Relaxed surfaces of NiCu3 (Cmmm)

Miller indices refer to the conventional cell with roughly a = 2.6 Å, b = 4.1 Å, c = 8.2 Å. A slab's termination, or an adsorbate's site, needn't be the most stable one. Unless it was free, the lattice is the bulk crystal's, which may come from another functional.

A (001) slab (6 Cu and 2 Ni atoms), relaxed in r2SCAN with the first 4 atoms held:
8
Lattice="2.4424 0 0 -0.9974 2.2295 0 0 0 28.488" pbc="T T F"
Cu 0 0 5.843
Cu 0.723 1.115 7.903
Ni 0 0 9.927
Cu 0.723 1.115 11.954
Cu 0 0 14.034
Cu 0.723 1.115 16.114
Ni 0 0 18.141
Cu 0.723 1.115 20.146

A (001) slab with H added as an adsorbate (42 Cu, 1 H and 14 Ni atoms), relaxed in r2SCAN with the first 28 atoms held:
57
Lattice="-4.4371 4.459 0 -6.3299 -2.2295 0 0 0 28.488" pbc="T T F"
Cu -7.327 0 5.843
Cu -4.885 0 5.843
Cu -2.442 0 5.843
Cu 0 0 5.843
Cu -8.325 2.229 5.843
Cu -5.882 2.229 5.843
Cu -3.44 2.229 5.843
Cu -5.607 -1.115 7.903
Cu -3.165 -1.115 7.903
Cu -9.047 1.115 7.903
Cu -6.605 1.115 7.903
Cu -4.162 1.115 7.903
Cu -1.72 1.115 7.903
Cu -5.16 3.344 7.903
Ni -7.327 0 9.927
Ni -4.885 0 9.927
Ni -2.442 0 9.927
Ni 0 0 9.927
Ni -8.325 2.229 9.927
Ni -5.882 2.229 9.927
Ni -3.44 2.229 9.927
Cu -5.607 -1.115 11.954
Cu -3.165 -1.115 11.954
Cu -9.047 1.115 11.954
Cu -6.605 1.115 11.954
Cu -4.162 1.115 11.954
Cu -1.72 1.115 11.954
Cu -5.16 3.344 11.954
Cu -6.928 -0.259 14.024
Cu -4.483 -0.258 14.024
Cu -2.043 -0.258 14.029
Cu -10.369 1.972 14.026
Cu -7.926 1.97 14.032
Cu -5.485 1.971 14.027
Cu -3.041 1.973 14.031
Cu -5.597 -1.115 16.091
Cu -9.048 1.115 16.112
Cu -6.609 1.106 16.1
Cu -4.161 1.118 16.095
Cu -1.713 1.119 16.096
Cu -7.601 3.34 16.099
Cu -5.157 3.343 16.097
Ni -7.748 0.246 18.132
Ni -5.297 0.269 18.108
Ni -2.851 0.269 18.09
Ni -0.403 0.265 18.1
Ni -8.715 2.508 18.139
Ni -6.29 2.498 18.103
Ni -3.866 2.497 18.131
Cu -5.605 -1.101 20.092
Cu -3.161 -1.097 20.149
Cu -9.058 1.123 20.107
Cu -6.626 1.108 20.094
Cu -4.19 1.127 20.096
Cu -1.736 1.112 20.147
Cu -5.167 3.356 20.146
H -1.932 -0.326 21.095

A (001) slab with H added as an adsorbate (42 Cu, 1 H and 14 Ni atoms), relaxed in r2SCAN with the first 28 atoms held:
57
Lattice="-4.4371 4.459 0 -6.3299 -2.2295 0 0 0 28.488" pbc="T T F"
Cu -5.607 -1.115 5.842
Cu -3.165 -1.115 5.842
Cu -9.047 1.115 5.842
Cu -6.605 1.115 5.842
Cu -4.162 1.115 5.842
Cu -1.72 1.115 5.842
Cu -5.16 3.344 5.842
Ni -7.327 0 7.847
Ni -4.885 0 7.847
Ni -2.442 0 7.847
Ni 0 0 7.847
Ni -8.325 2.229 7.847
Ni -5.882 2.229 7.847
Ni -3.44 2.229 7.847
Cu -5.607 -1.115 9.874
Cu -3.165 -1.115 9.874
Cu -9.047 1.115 9.874
Cu -6.605 1.115 9.874
Cu -4.162 1.115 9.874
Cu -1.72 1.115 9.874
Cu -5.16 3.344 9.874
Cu -7.327 0 11.954
Cu -4.885 0 11.954
Cu -2.442 0 11.954
Cu 0 0 11.954
Cu -8.325 2.229 11.954
Cu -5.882 2.229 11.954
Cu -3.44 2.229 11.954
Cu -5.211 -1.369 14.028
Cu -8.656 0.859 14.025
Cu -6.21 0.863 14.029
Cu -3.766 0.857 14.022
Cu -1.32 0.86 14.02
Cu -7.207 3.089 14.025
Cu -4.766 3.084 14.028
Ni -7.354 0.019 16.034
Ni -4.906 0.026 16.036
Ni -2.463 0.019 16.033
Ni -0.029 0.011 16.036
Ni -8.35 2.246 16.038
Ni -3.471 2.239 16.043
Ni -5.911 2.252 16.057
Cu -6.065 -0.815 18.029
Cu -3.617 -0.824 18.04
Cu -9.5 1.416 18.045
Cu -2.18 1.414 18.046
Cu -7.077 1.415 18.069
Cu -4.631 1.387 18.072
Cu -5.593 3.657 18.076
Cu -7.396 0.043 20.077
Cu -4.938 0.024 20.148
Cu -2.473 0.04 20.074
Cu -3.503 2.241 20.08
Cu -8.373 2.267 20.147
Cu -5.932 2.263 20.085
Cu -6.366 -2.188 20.151
H -5.14 -1.413 21.099

A (001) slab with H added as an adsorbate (42 Cu, 1 H and 14 Ni atoms), relaxed in r2SCAN with the first 28 atoms held:
57
Lattice="-4.4371 4.459 0 -6.3299 -2.2295 0 0 0 28.488" pbc="T T F"
Cu -7.327 0 5.843
Cu -4.885 0 5.843
Cu -2.442 0 5.843
Cu 0 0 5.843
Cu -8.325 2.229 5.843
Cu -5.882 2.229 5.843
Cu -3.44 2.229 5.843
Cu -5.607 -1.115 7.903
Cu -3.165 -1.115 7.903
Cu -9.047 1.115 7.903
Cu -6.605 1.115 7.903
Cu -4.162 1.115 7.903
Cu -1.72 1.115 7.903
Cu -5.16 3.344 7.903
Ni -7.327 0 9.927
Ni -4.885 0 9.927
Ni -2.442 0 9.927
Ni 0 0 9.927
Ni -8.325 2.229 9.927
Ni -5.882 2.229 9.927
Ni -3.44 2.229 9.927
Cu -5.607 -1.115 11.954
Cu -3.165 -1.115 11.954
Cu -9.047 1.115 11.954
Cu -6.605 1.115 11.954
Cu -4.162 1.115 11.954
Cu -1.72 1.115 11.954
Cu -5.16 3.344 11.954
Cu -7.324 -0.001 14.039
Cu -4.885 0 14.031
Cu -2.445 0.001 14.039
Cu -8.324 2.23 14.039
Cu -5.882 2.229 14.039
Cu -3.437 2.233 14.032
Cu -4.439 4.456 14.032
Cu -5.614 -1.126 16.098
Cu -3.169 -1.114 16.12
Cu -9.045 1.114 16.122
Cu -6.601 1.114 16.12
Cu -4.155 1.126 16.098
Cu -1.72 1.115 16.12
Cu -5.162 3.345 16.122
Ni -4.885 0 18.077
Ni -6.319 -2.217 18.152
Ni -7.328 0.01 18.15
Ni -2.441 -0.01 18.15
Ni -8.313 2.238 18.155
Ni -5.894 2.221 18.155
Ni -3.45 2.217 18.152
Cu -5.594 -1.1 20.146
Cu -9.048 1.106 20.134
Cu -4.175 1.1 20.146
Cu -1.72 1.115 20.135
Cu -5.159 3.353 20.134
Cu -6.611 1.117 20.191
Cu -7.596 3.342 20.191
H -4.885 0 21.166

A (001) slab with H added as an adsorbate (42 Cu, 1 H and 14 Ni atoms), relaxed in r2SCAN with the first 28 atoms held:
57
Lattice="-4.4371 4.459 0 -6.3299 -2.2295 0 0 0 28.488" pbc="T T F"
Cu -7.327 0 5.843
Cu -4.885 0 5.843
Cu -2.442 0 5.843
Cu 0 0 5.843
Cu -8.325 2.229 5.843
Cu -5.882 2.229 5.843
Cu -3.44 2.229 5.843
Cu -5.607 -1.115 7.903
Cu -3.165 -1.115 7.903
Cu -9.047 1.115 7.903
Cu -6.605 1.115 7.903
Cu -4.162 1.115 7.903
Cu -1.72 1.115 7.903
Cu -5.16 3.344 7.903
Ni -7.327 0 9.927
Ni -4.885 0 9.927
Ni -2.442 0 9.927
Ni 0 0 9.927
Ni -8.325 2.229 9.927
Ni -5.882 2.229 9.927
Ni -3.44 2.229 9.927
Cu -5.607 -1.115 11.954
Cu -3.165 -1.115 11.954
Cu -9.047 1.115 11.954
Cu -6.605 1.115 11.954
Cu -4.162 1.115 11.954
Cu -1.72 1.115 11.954
Cu -5.16 3.344 11.954
Cu -7.327 -0.001 14.043
Cu -4.883 0.002 14.033
Cu -2.442 0 14.043
Cu -8.325 2.231 14.043
Cu -5.883 2.227 14.032
Cu -3.439 2.232 14.032
Cu -4.439 4.457 14.033
Cu -5.607 -1.115 16.099
Cu -3.165 -1.11 16.13
Cu -9.048 1.114 16.118
Cu -6.604 1.116 16.118
Cu -4.157 1.121 16.108
Cu -1.72 1.11 16.13
Cu -5.164 3.338 16.108
Ni -6.325 -2.217 18.123
Ni -4.889 -0.013 18.123
Ni -5.884 2.223 18.146
Ni -3.438 2.236 18.146
Ni -7.331 0.005 18.155
Ni -2.442 0 18.173
Ni -8.321 2.225 18.155
Cu -4.153 1.118 20.132
Cu -5.169 3.341 20.132
Cu -5.607 -1.115 20.152
Cu -3.171 -1.115 20.178
Cu -9.054 1.111 20.161
Cu -6.598 1.119 20.161
Cu -1.714 1.115 20.178
H -5.607 -1.115 21.647

A (001) slab (42 Cu and 14 Ni atoms), relaxed in r2SCAN with the first 28 atoms held:
56
Lattice="-4.4371 4.459 0 -6.3299 -2.2295 0 0 0 28.488" pbc="T T F"
Cu -5.607 -1.115 5.842
Cu -3.165 -1.115 5.842
Cu -9.047 1.115 5.842
Cu -6.605 1.115 5.842
Cu -4.162 1.115 5.842
Cu -1.72 1.115 5.842
Cu -5.16 3.344 5.842
Ni -7.327 0 7.847
Ni -4.885 0 7.847
Ni -2.442 0 7.847
Ni 0 0 7.847
Ni -8.325 2.229 7.847
Ni -5.882 2.229 7.847
Ni -3.44 2.229 7.847
Cu -5.607 -1.115 9.874
Cu -3.165 -1.115 9.874
Cu -9.047 1.115 9.874
Cu -6.605 1.115 9.874
Cu -4.162 1.115 9.874
Cu -1.72 1.115 9.874
Cu -5.16 3.344 9.874
Cu -7.327 0 11.954
Cu -4.885 0 11.954
Cu -2.442 0 11.954
Cu 0 0 11.954
Cu -8.325 2.229 11.954
Cu -5.882 2.229 11.954
Cu -3.44 2.229 11.954
Cu -5.214 -1.368 14.023
Cu -8.654 0.861 14.023
Cu -6.212 0.861 14.023
Cu -3.769 0.861 14.022
Cu -1.327 0.861 14.022
Cu -7.209 3.09 14.023
Cu -4.767 3.09 14.023
Ni -7.356 0.019 16.033
Ni -4.913 0.019 16.034
Ni -2.471 0.019 16.033
Ni -0.028 0.02 16.034
Ni -8.353 2.249 16.034
Ni -5.911 2.249 16.033
Ni -3.468 2.249 16.033
Cu -6.063 -0.818 18.046
Cu -3.621 -0.818 18.045
Cu -9.504 1.412 18.045
Cu -7.061 1.412 18.043
Cu -4.619 1.411 18.043
Cu -2.176 1.411 18.043
Cu -5.615 3.641 18.043
Cu -7.373 0.031 20.082
Cu -4.931 0.032 20.081
Cu -2.49 0.031 20.082
Cu -0.047 0.031 20.08
Cu -8.371 2.26 20.08
Cu -5.929 2.261 20.082
Cu -3.485 2.262 20.082

A (001) slab with S added as an adsorbate (42 Cu, 14 Ni and 1 S atoms), relaxed in r2SCAN with the first 28 atoms held:
57
Lattice="-4.4371 4.459 0 -6.3299 -2.2295 0 0 0 28.488" pbc="T T F"
Cu -7.327 0 5.843
Cu -4.885 0 5.843
Cu -2.442 0 5.843
Cu 0 0 5.843
Cu -8.325 2.229 5.843
Cu -5.882 2.229 5.843
Cu -3.44 2.229 5.843
Cu -5.607 -1.115 7.903
Cu -3.165 -1.115 7.903
Cu -9.047 1.115 7.903
Cu -6.605 1.115 7.903
Cu -4.162 1.115 7.903
Cu -1.72 1.115 7.903
Cu -5.16 3.344 7.903
Ni -7.327 0 9.927
Ni -4.885 0 9.927
Ni -2.442 0 9.927
Ni 0 0 9.927
Ni -8.325 2.229 9.927
Ni -5.882 2.229 9.927
Ni -3.44 2.229 9.927
Cu -5.607 -1.115 11.954
Cu -3.165 -1.115 11.954
Cu -9.047 1.115 11.954
Cu -6.605 1.115 11.954
Cu -4.162 1.115 11.954
Cu -1.72 1.115 11.954
Cu -5.16 3.344 11.954
Cu -6.921 -0.262 14.02
Cu -4.478 -0.262 14.027
Cu -2.037 -0.263 14.019
Cu -10.361 1.969 14.029
Cu -7.922 1.965 14.025
Cu -5.473 1.967 14.022
Cu -3.035 1.966 14.025
Cu -5.622 -1.095 16.102
Cu -3.183 -1.106 16.085
Cu -9.075 1.115 16.102
Cu -6.621 1.129 16.081
Cu -4.173 1.13 16.101
Cu -1.727 1.126 16.085
Cu -5.174 3.353 16.085
Ni -0.435 0.248 18.102
Ni -7.75 0.275 18.094
Ni -5.288 0.304 18.124
Ni -2.857 0.277 18.084
Ni -8.751 2.507 18.091
Ni -6.303 2.53 18.088
Ni -3.9 2.482 18.161
Cu -5.638 -1.099 20.068
Cu -6.584 1.129 20.065
Cu -9.085 1.153 20.076
Cu -1.688 1.245 20.099
Cu -7.698 3.261 20.097
Cu -4.115 1.088 20.208
Cu -5.207 3.352 20.206
S -2.247 -0.125 21.701

A (001) slab with S added as an adsorbate (42 Cu, 14 Ni and 1 S atoms), relaxed in r2SCAN with the first 28 atoms held:
57
Lattice="-4.4371 4.459 0 -6.3299 -2.2295 0 0 0 28.488" pbc="T T F"
Cu -7.327 0 5.843
Cu -4.885 0 5.843
Cu -2.442 0 5.843
Cu 0 0 5.843
Cu -8.325 2.229 5.843
Cu -5.882 2.229 5.843
Cu -3.44 2.229 5.843
Cu -5.607 -1.115 7.903
Cu -3.165 -1.115 7.903
Cu -9.047 1.115 7.903
Cu -6.605 1.115 7.903
Cu -4.162 1.115 7.903
Cu -1.72 1.115 7.903
Cu -5.16 3.344 7.903
Ni -7.327 0 9.927
Ni -4.885 0 9.927
Ni -2.442 0 9.927
Ni 0 0 9.927
Ni -8.325 2.229 9.927
Ni -5.882 2.229 9.927
Ni -3.44 2.229 9.927
Cu -5.607 -1.115 11.954
Cu -3.165 -1.115 11.954
Cu -9.047 1.115 11.954
Cu -6.605 1.115 11.954
Cu -4.162 1.115 11.954
Cu -1.72 1.115 11.954
Cu -5.16 3.344 11.954
Cu -4.885 0 14.013
Cu -8.319 2.236 14.034
Cu -5.887 2.223 14.034
Cu -3.438 2.234 14.023
Cu -4.438 4.454 14.023
Cu -7.33 -0.006 14.061
Cu -2.44 0.006 14.061
Cu -5.612 -1.116 16.077
Cu -3.164 -1.11 16.134
Cu -9.042 1.132 16.101
Cu -6.606 1.11 16.134
Cu -4.158 1.116 16.077
Cu -5.164 3.327 16.101
Cu -1.72 1.115 16.183
Ni -4.885 0 18.079
Ni -0.007 0.003 18.096
Ni -3.433 2.227 18.096
Ni -7.312 0.041 18.206
Ni -2.458 -0.041 18.206
Ni -5.901 2.198 18.161
Ni -8.306 2.261 18.161
Cu -5.669 -1.218 20.099
Cu -9.01 1.094 20.098
Cu -4.101 1.218 20.099
Cu -5.197 3.365 20.098
Cu -1.72 1.115 20.166
Cu -3.227 -1.101 20.313
Cu -6.542 1.101 20.313
S -4.885 0 21.729

A (001) slab with S added as an adsorbate (42 Cu, 14 Ni and 1 S atoms), relaxed in r2SCAN with the first 28 atoms held:
57
Lattice="-4.4371 4.459 0 -6.3299 -2.2295 0 0 0 28.488" pbc="T T F"
Cu -5.607 -1.115 5.842
Cu -3.165 -1.115 5.842
Cu -9.047 1.115 5.842
Cu -6.605 1.115 5.842
Cu -4.162 1.115 5.842
Cu -1.72 1.115 5.842
Cu -5.16 3.344 5.842
Ni -7.327 0 7.847
Ni -4.885 0 7.847
Ni -2.442 0 7.847
Ni 0 0 7.847
Ni -8.325 2.229 7.847
Ni -5.882 2.229 7.847
Ni -3.44 2.229 7.847
Cu -5.607 -1.115 9.874
Cu -3.165 -1.115 9.874
Cu -9.047 1.115 9.874
Cu -6.605 1.115 9.874
Cu -4.162 1.115 9.874
Cu -1.72 1.115 9.874
Cu -5.16 3.344 9.874
Cu -7.327 0 11.954
Cu -4.885 0 11.954
Cu -2.442 0 11.954
Cu 0 0 11.954
Cu -8.325 2.229 11.954
Cu -5.882 2.229 11.954
Cu -3.44 2.229 11.954
Cu -6.027 -0.84 14.021
Cu -3.585 -0.842 14.021
Cu -9.469 1.39 14.017
Cu -7.028 1.386 14.023
Cu -4.585 1.384 14.021
Cu -2.141 1.391 14.026
Cu -5.584 3.617 14.026
Ni -8.153 0.538 16.042
Ni -5.713 0.541 16.044
Ni -3.259 0.535 16.039
Ni -0.824 0.541 16.035
Ni -6.72 2.75 16.047
Ni -9.149 2.77 16.029
Ni -4.269 2.767 16.023
Cu -9.471 1.403 18.032
Cu -4.576 1.392 18.029
Cu -5.581 3.619 18.023
Cu -3.588 -0.856 18.051
Cu -6.014 -0.839 18.053
Cu -7.059 1.361 18.113
Cu -2.112 1.404 18.07
Cu -5.9 2.249 20.049
Cu -3.378 2.22 20.044
Cu -2.434 -0.003 20.06
Cu -4.799 0.136 20.091
Cu -4.509 4.33 20.083
Cu -7.246 -0.036 20.24
Cu -8.355 2.232 20.221
S -5.507 -1.177 21.678

A (001) slab (42 Cu and 14 Ni atoms), relaxed in r2SCAN with the first 28 atoms held:
56
Lattice="-4.4371 4.459 0 -6.3299 -2.2295 0 0 0 28.488" pbc="T T F"
Cu -7.327 0 5.843
Cu -4.885 0 5.843
Cu -2.442 0 5.843
Cu 0 0 5.843
Cu -8.325 2.229 5.843
Cu -5.882 2.229 5.843
Cu -3.44 2.229 5.843
Cu -5.607 -1.115 7.903
Cu -3.165 -1.115 7.903
Cu -9.047 1.115 7.903
Cu -6.605 1.115 7.903
Cu -4.162 1.115 7.903
Cu -1.72 1.115 7.903
Cu -5.16 3.344 7.903
Ni -7.327 0 9.927
Ni -4.885 0 9.927
Ni -2.442 0 9.927
Ni 0 0 9.927
Ni -8.325 2.229 9.927
Ni -5.882 2.229 9.927
Ni -3.44 2.229 9.927
Cu -5.607 -1.115 11.954
Cu -3.165 -1.115 11.954
Cu -9.047 1.115 11.954
Cu -6.605 1.115 11.954
Cu -4.162 1.115 11.954
Cu -1.72 1.115 11.954
Cu -5.16 3.344 11.954
Cu -6.918 -0.265 14.024
Cu -4.475 -0.265 14.025
Cu -2.033 -0.265 14.024
Cu -10.357 1.965 14.024
Cu -7.916 1.964 14.025
Cu -5.473 1.964 14.024
Cu -3.03 1.964 14.024
Cu -5.611 -1.112 16.092
Cu -3.169 -1.113 16.09
Cu -9.052 1.116 16.093
Cu -6.608 1.117 16.092
Cu -4.165 1.117 16.091
Cu -1.723 1.117 16.09
Cu -5.163 3.346 16.09
Ni -7.743 0.267 18.106
Ni -5.3 0.269 18.104
Ni -2.858 0.27 18.101
Ni -0.415 0.269 18.104
Ni -8.739 2.498 18.106
Ni -6.297 2.499 18.104
Ni -3.856 2.499 18.105
Cu -5.627 -1.103 20.101
Cu -3.181 -1.1 20.099
Cu -9.067 1.125 20.103
Cu -6.623 1.129 20.102
Cu -4.182 1.126 20.095
Cu -1.741 1.121 20.098
Cu -5.179 3.356 20.095

A (001) slab (3 Cu and 1 Ni atoms), relaxed in RPBE with the first 2 atoms held:
4
Lattice="2.5083 0 0 -1.0525 2.2768 0 0 0 20.4596" pbc="T T F"
Cu 0 0 5.839
Cu 0.728 1.138 7.968
Ni 0 0 10.054
Cu 0.728 1.138 12.12

A (001) slab with H added as an adsorbate (12 Cu, 1 H and 4 Ni atoms), relaxed in RPBE with the first 8 atoms held:
17
Lattice="5.0166 0 0 -2.1051 4.5536 0 0 0 20.4596" pbc="T T F"
Cu 0 0 5.839
Cu 2.508 0 5.839
Cu -1.053 2.277 5.839
Cu 1.456 2.277 5.839
Cu 0.728 1.138 7.968
Cu 3.236 1.138 7.968
Cu -0.325 3.415 7.968
Cu 2.184 3.415 7.968
Ni 4.576 0.282 10.016
Ni 1.015 2.558 10.016
Ni 3.517 2.563 10.012
Ni 2.067 0.282 10.105
Cu 2.202 3.403 12.039
Cu 0.76 1.118 12.121
Cu 3.281 1.137 12.129
Cu -0.304 3.375 12.129
H -0.463 1.9 13.072

A (001) slab with H added as an adsorbate (12 Cu, 1 H and 4 Ni atoms), relaxed in RPBE with the first 8 atoms held:
17
Lattice="5.0166 0 0 -2.1051 4.5536 0 0 0 20.4596" pbc="T T F"
Cu 0.728 1.138 5.839
Cu 3.236 1.138 5.839
Cu -0.325 3.415 5.839
Cu 2.184 3.415 5.839
Ni 0 0 7.906
Ni 2.508 0 7.906
Ni -1.053 2.277 7.906
Ni 1.456 2.277 7.906
Cu 1.204 0.834 9.95
Cu 3.71 0.846 9.953
Cu 0.14 3.108 9.953
Cu 2.646 3.119 10.055
Cu 0.419 4.544 12.024
Cu 0.01 0.017 12.149
Cu 1.445 2.26 12.149
Cu 3.959 2.28 12.13
H 0.172 1.494 13.086

A (001) slab with H added as an adsorbate (12 Cu, 1 H and 4 Ni atoms), relaxed in RPBE with the first 8 atoms held:
17
Lattice="5.0166 0 0 -2.1051 4.5536 0 0 0 20.4596" pbc="T T F"
Cu 0 0 5.839
Cu 2.508 0 5.839
Cu -1.053 2.277 5.839
Cu 1.456 2.277 5.839
Cu 0.728 1.138 7.968
Cu 3.236 1.138 7.968
Cu -0.325 3.415 7.968
Cu 2.184 3.415 7.968
Ni 0.004 0.007 10.029
Ni 1.452 2.27 10.029
Ni 3.954 2.283 10.067
Ni 0.413 4.547 10.067
Cu 0.728 1.138 12.114
Cu 3.236 1.138 12.149
Cu -0.325 3.415 12.149
Cu 2.184 3.415 12.083
H 0.728 1.138 13.63

A (001) slab (12 Cu and 4 Ni atoms), relaxed in RPBE with the first 8 atoms held:
16
Lattice="5.0166 0 0 -2.1051 4.5536 0 0 0 20.4596" pbc="T T F"
Cu 0 0 5.839
Cu 2.508 0 5.839
Cu -1.053 2.277 5.839
Cu 1.456 2.277 5.839
Cu 0.728 1.138 7.968
Cu 3.236 1.138 7.968
Cu -0.325 3.415 7.968
Cu 2.184 3.415 7.968
Ni -0.592 1.982 10.035
Ni 1.914 1.984 10.036
Ni -1.643 4.258 10.034
Ni 0.865 4.259 10.035
Cu 0.725 1.135 12.091
Cu 3.233 1.14 12.091
Cu -0.323 3.414 12.09
Cu 2.185 3.419 12.091

A (001) slab (12 Cu and 4 Ni atoms), relaxed in RPBE with the first 8 atoms held:
16
Lattice="5.0166 0 0 -2.1051 4.5536 0 0 0 20.4596" pbc="T T F"
Cu 0.728 1.138 5.839
Cu 3.236 1.138 5.839
Cu -0.325 3.415 5.839
Cu 2.184 3.415 5.839
Ni 0 0 7.906
Ni 2.508 0 7.906
Ni -1.053 2.277 7.906
Ni 1.456 2.277 7.906
Cu 1.199 0.837 9.976
Cu 3.707 0.837 9.976
Cu 0.147 3.114 9.976
Cu 2.655 3.114 9.973
Cu -1.044 2.272 12.1
Cu 1.464 2.274 12.099
Cu -2.099 4.547 12.099
Cu 0.409 4.55 12.101

A (001) slab with OH added as an adsorbate (12 Cu, 1 H, 4 Ni and 1 O atoms), relaxed in RPBE with the first 8 atoms held:
18
Lattice="5.0166 0 0 -2.1051 4.5536 0 0 0 20.4596" pbc="T T F"
Cu 0.728 1.138 5.839
Cu 3.236 1.138 5.839
Cu -0.325 3.415 5.839
Cu 2.184 3.415 5.839
Ni 0 0 7.906
Ni 2.508 0 7.906
Ni -1.053 2.277 7.906
Ni 1.456 2.277 7.906
Cu 2.753 1.429 9.946
Cu -0.791 3.732 9.946
Cu 0.261 1.437 9.974
Cu 1.716 3.714 10.051
Cu 3.95 2.286 11.954
Cu 2.493 0.01 12.096
Cu 1.463 2.35 12.156
Cu 2.848 4.517 12.156
O 1.227 0.82 13.538
H 1.389 0.716 14.49

A (001) slab with OH added as an adsorbate (12 Cu, 1 H, 4 Ni and 1 O atoms), relaxed in RPBE with the first 8 atoms held:
18
Lattice="5.0166 0 0 -2.1051 4.5536 0 0 0 20.4596" pbc="T T F"
Cu 0.728 1.138 5.839
Cu 3.236 1.138 5.839
Cu -0.325 3.415 5.839
Cu 2.184 3.415 5.839
Ni 0 0 7.906
Ni 2.508 0 7.906
Ni -1.053 2.277 7.906
Ni 1.456 2.277 7.906
Cu 3.236 1.138 9.93
Cu -0.325 3.415 9.93
Cu 2.184 3.415 10.047
Cu 0.728 1.138 10.097
Cu 3.942 2.291 12.003
Cu 0.425 4.54 12.003
Cu 0.048 0.075 12.259
Cu 1.408 2.201 12.259
O 2.184 3.415 13.655
H 2.184 3.415 14.625

A (001) slab with N added as an adsorbate (12 Cu, 1 N and 4 Ni atoms), relaxed in RPBE with the first 8 atoms held:
17
Lattice="5.0166 0 0 -2.1051 4.5536 0 0 0 20.4596" pbc="T T F"
Cu 0.728 1.138 5.839
Cu 3.236 1.138 5.839
Cu -0.325 3.415 5.839
Cu 2.184 3.415 5.839
Ni 0 0 7.906
Ni 2.508 0 7.906
Ni -1.053 2.277 7.906
Ni 1.456 2.277 7.906
Cu 3.676 0.841 9.976
Cu 1.165 0.859 9.953
Cu 0.13 3.141 9.976
Cu 2.649 3.117 9.982
Cu 2.39 0.076 12.102
Cu 1.494 2.403 12.103
Cu 2.813 4.466 12.103
Cu -1.053 2.277 12.168
N 0.326 1.395 13.088

A (001) slab with N added as an adsorbate (12 Cu, 1 N and 4 Ni atoms), relaxed in RPBE with the first 8 atoms held:
17
Lattice="5.0166 0 0 -2.1051 4.5536 0 0 0 20.4596" pbc="T T F"
Cu 0 0 5.839
Cu 2.508 0 5.839
Cu -1.053 2.277 5.839
Cu 1.456 2.277 5.839
Cu 0.728 1.138 7.968
Cu 3.236 1.138 7.968
Cu -0.325 3.415 7.968
Cu 2.184 3.415 7.968
Ni -0.62 2.015 10.027
Ni 1.876 2.008 10.007
Ni 0.823 4.271 10.027
Ni -1.678 4.28 10.071
Cu 0.657 1.113 12.136
Cu 3.16 1.187 12.075
Cu 2.177 3.49 12.136
Cu -0.353 3.433 12.164
N 0.964 2.591 13.196

A (001) slab with OH added as an adsorbate (42 Cu, 1 H, 14 Ni and 1 O atoms), relaxed in r2SCAN with the first 28 atoms held:
58
Lattice="-4.4371 4.459 0 -6.3299 -2.2295 0 0 0 28.488" pbc="T T F"
Cu -7.327 0 5.843
Cu -4.885 0 5.843
Cu -2.442 0 5.843
Cu 0 0 5.843
Cu -8.325 2.229 5.843
Cu -5.882 2.229 5.843
Cu -3.44 2.229 5.843
Cu -5.607 -1.115 7.903
Cu -3.165 -1.115 7.903
Cu -9.047 1.115 7.903
Cu -6.605 1.115 7.903
Cu -4.162 1.115 7.903
Cu -1.72 1.115 7.903
Cu -5.16 3.344 7.903
Ni -7.327 0 9.927
Ni -4.885 0 9.927
Ni -2.442 0 9.927
Ni 0 0 9.927
Ni -8.325 2.229 9.927
Ni -5.882 2.229 9.927
Ni -3.44 2.229 9.927
Cu -5.607 -1.115 11.954
Cu -3.165 -1.115 11.954
Cu -9.047 1.115 11.954
Cu -6.605 1.115 11.954
Cu -4.162 1.115 11.954
Cu -1.72 1.115 11.954
Cu -5.16 3.344 11.954
Cu -7.731 0.264 14.022
Cu -5.289 0.261 14.028
Cu -2.846 0.262 14.02
Cu -0.405 0.262 14.025
Cu -8.731 2.492 14.022
Cu -6.286 2.491 14.023
Cu -3.844 2.489 14.025
Cu -5.602 -1.121 16.095
Cu -9.046 1.107 16.085
Cu -6.592 1.112 16.096
Cu -4.155 1.109 16.104
Cu -1.718 1.114 16.083
Cu -7.597 3.344 16.085
Cu -5.155 3.341 16.092
Ni -6.92 -0.296 18.102
Ni -4.494 -0.291 18.116
Ni -2.014 -0.251 18.097
Ni -7.907 1.95 18.075
Ni -10.358 1.962 18.113
Ni -5.45 1.992 18.115
Ni -3.004 1.956 18.118
Cu -9.02 1.125 20.059
Cu -6.594 1.133 20.061
Cu -4.156 1.085 20.083
Cu -1.754 1.136 20.146
Cu -7.599 3.32 20.051
Cu -5.546 -1.056 20.167
Cu -5.17 3.255 20.161
O -0.487 0.307 21.463
H -0.555 0.35 22.421

A (001) slab with OH added as an adsorbate (42 Cu, 1 H, 14 Ni and 1 O atoms), relaxed in r2SCAN with the first 28 atoms held:
58
Lattice="-4.4371 4.459 0 -6.3299 -2.2295 0 0 0 28.488" pbc="T T F"
Cu -5.607 -1.115 5.842
Cu -3.165 -1.115 5.842
Cu -9.047 1.115 5.842
Cu -6.605 1.115 5.842
Cu -4.162 1.115 5.842
Cu -1.72 1.115 5.842
Cu -5.16 3.344 5.842
Ni -7.327 0 7.847
Ni -4.885 0 7.847
Ni -2.442 0 7.847
Ni 0 0 7.847
Ni -8.325 2.229 7.847
Ni -5.882 2.229 7.847
Ni -3.44 2.229 7.847
Cu -5.607 -1.115 9.874
Cu -3.165 -1.115 9.874
Cu -9.047 1.115 9.874
Cu -6.605 1.115 9.874
Cu -4.162 1.115 9.874
Cu -1.72 1.115 9.874
Cu -5.16 3.344 9.874
Cu -7.327 0 11.954
Cu -4.885 0 11.954
Cu -2.442 0 11.954
Cu 0 0 11.954
Cu -8.325 2.229 11.954
Cu -5.882 2.229 11.954
Cu -3.44 2.229 11.954
Cu -6.001 -0.858 14.03
Cu -3.561 -0.859 14.022
Cu -9.445 1.37 14.024
Cu -7 1.371 14.027
Cu -4.558 1.368 14.028
Cu -2.113 1.372 14.025
Cu -5.556 3.6 14.027
Ni -7.299 -0.015 16.045
Ni -2.423 -0.013 16.034
Ni -10.746 2.211 16.039
Ni -8.303 2.22 16.034
Ni -5.858 2.215 16.039
Ni -3.422 2.212 16.036
Ni -4.86 -0.017 16.054
Cu -8.592 0.817 18.022
Cu -7.146 3.067 18.049
Cu -5.182 -1.427 18.06
Cu -3.695 0.819 18.066
Cu -1.274 0.806 18.057
Cu -6.141 0.853 18.061
Cu -4.717 3.053 18.068
Cu -8.296 2.188 20.046
Cu -3.383 2.218 20.046
Cu -7.287 0.005 20.058
Cu -4.849 -0.048 20.07
Cu -2.445 0 20.138
Cu -6.235 -2.183 20.168
Cu -5.867 2.115 20.162
O -5.608 3.629 21.463
H -5.686 3.684 22.42
